Relaxed structures: CdGa4Bi4S

In CdGa4Bi4S, every S atom was replaced by O, Se or Te. Each began in the structure of CdGa4Bi4S, and the atoms and the lattice relaxed within its symmetry.

CdGa4Bi4S (R3m), relaxed in HSE06:
{"group": "R3m", "cell": {"a": 4.443, "c": 54.048}, "sites": [["Bi", "3a", 0, 0, 0.0533], ["Bi", "3a", 0, 0, 0.2579], ["Bi", "3a", 0, 0, 0.4548], ["Bi", "3a", 0, 0, 0.8564], ["Cd", "3a", 0, 0, 0.0002], ["Ga", "3a", 0, 0, 0.207], ["Ga", "3a", 0, 0, 0.4038], ["Ga", "3a", 0, 0, 0.6084], ["Ga", "3a", 0, 0, 0.8054], ["S", "3a", 0, 0, 0.6515]]}

CdGa4Bi4S (R3m), relaxed in HISS:
{"group": "R3m", "cell": {"a": 4.407, "c": 53.649}, "sites": [["Bi", "3a", 0, 0, 0.0534], ["Bi", "3a", 0, 0, 0.2578], ["Bi", "3a", 0, 0, 0.4549], ["Bi", "3a", 0, 0, 0.8564], ["Cd", "3a", 0, 0, 0.0002], ["Ga", "3a", 0, 0, 0.207], ["Ga", "3a", 0, 0, 0.4039], ["Ga", "3a", 0, 0, 0.6083], ["Ga", "3a", 0, 0, 0.8054], ["S", "3a", 0, 0, 0.6514]]}

CdGa4Bi4O (R3m), unstable to distortion according to a learned potential, relaxed in PBEsol:
{"group": "R3m", "cell": {"a": 4.368, "c": 51.754}, "sites": [["Bi", "3a", 0, 0, 0.0485], ["Bi", "3a", 0, 0, 0.2629], ["Bi", "3a", 0, 0, 0.453], ["Bi", "3a", 0, 0, 0.858], ["Cd", "3a", 0, 0, 0.9934], ["Ga", "3a", 0, 0, 0.2103], ["Ga", "3a", 0, 0, 0.4001], ["Ga", "3a", 0, 0, 0.6159], ["Ga", "3a", 0, 0, 0.8051], ["O", "3a", 0, 0, 0.6516]]}

CdGa4Bi4O (R3m), unstable to distortion according to a learned potential, relaxed in HSE06:
{"group": "R3m", "cell": {"a": 4.396, "c": 51.898}, "sites": [["Bi", "3a", 0, 0, 0.1419], ["Bi", "3a", 0, 0, 0.5466], ["Bi", "3a", 0, 0, 0.7373], ["Bi", "3a", 0, 0, 0.9509], ["Cd", "3a", 0, 0, 0.0059], ["Ga", "3a", 0, 0, 0.1948], ["Ga", "3a", 0, 0, 0.3848], ["Ga", "3a", 0, 0, 0.5995], ["Ga", "3a", 0, 0, 0.79], ["O", "3a", 0, 0, 0.3494]]}

CdGa4Bi4O (R3m), unstable to distortion according to a learned potential, relaxed in HISS:
{"group": "R3m", "cell": {"a": 4.359, "c": 51.559}, "sites": [["Bi", "3a", 0, 0, 0.1419], ["Bi", "3a", 0, 0, 0.5465], ["Bi", "3a", 0, 0, 0.7374], ["Bi", "3a", 0, 0, 0.9508], ["Cd", "3a", 0, 0, 0.0056], ["Ga", "3a", 0, 0, 0.1947], ["Ga", "3a", 0, 0, 0.3851], ["Ga", "3a", 0, 0, 0.5993], ["Ga", "3a", 0, 0, 0.7901], ["O", "3a", 0, 0, 0.3497]]}

CdGa4Bi4Te (R3m), relaxed in PBEsol:
{"group": "R3m", "cell": {"a": 4.495, "c": 55.224}, "sites": [["Bi", "3a", 0, 0, 0.1448], ["Bi", "3a", 0, 0, 0.5442], ["Bi", "3a", 0, 0, 0.7455], ["Bi", "3a", 0, 0, 0.9434], ["Cd", "3a", 0, 0, 0.995], ["Ga", "3a", 0, 0, 0.1945], ["Ga", "3a", 0, 0, 0.3964], ["Ga", "3a", 0, 0, 0.5939], ["Ga", "3a", 0, 0, 0.7953], ["Te", "3a", 0, 0, 0.3482]]}

CdGa4Bi4Te (R3m), relaxed in HSE06:
{"group": "R3m", "cell": {"a": 4.512, "c": 55.648}, "sites": [["Bi", "3a", 0, 0, 0.1449], ["Bi", "3a", 0, 0, 0.5441], ["Bi", "3a", 0, 0, 0.7457], ["Bi", "3a", 0, 0, 0.9432], ["Cd", "3a", 0, 0, 0.9947], ["Ga", "3a", 0, 0, 0.1945], ["Ga", "3a", 0, 0, 0.3965], ["Ga", "3a", 0, 0, 0.5937], ["Ga", "3a", 0, 0, 0.7953], ["Te", "3a", 0, 0, 0.3486]]}

CdGa4Bi4Te (R3m), relaxed in HISS:
{"group": "R3m", "cell": {"a": 4.476, "c": 55.249}, "sites": [["Bi", "3a", 0, 0, 0.1449], ["Bi", "3a", 0, 0, 0.544], ["Bi", "3a", 0, 0, 0.7458], ["Bi", "3a", 0, 0, 0.9431], ["Cd", "3a", 0, 0, 0.9947], ["Ga", "3a", 0, 0, 0.1945], ["Ga", "3a", 0, 0, 0.3965], ["Ga", "3a", 0, 0, 0.5936], ["Ga", "3a", 0, 0, 0.7954], ["Te", "3a", 0, 0, 0.3486]]}
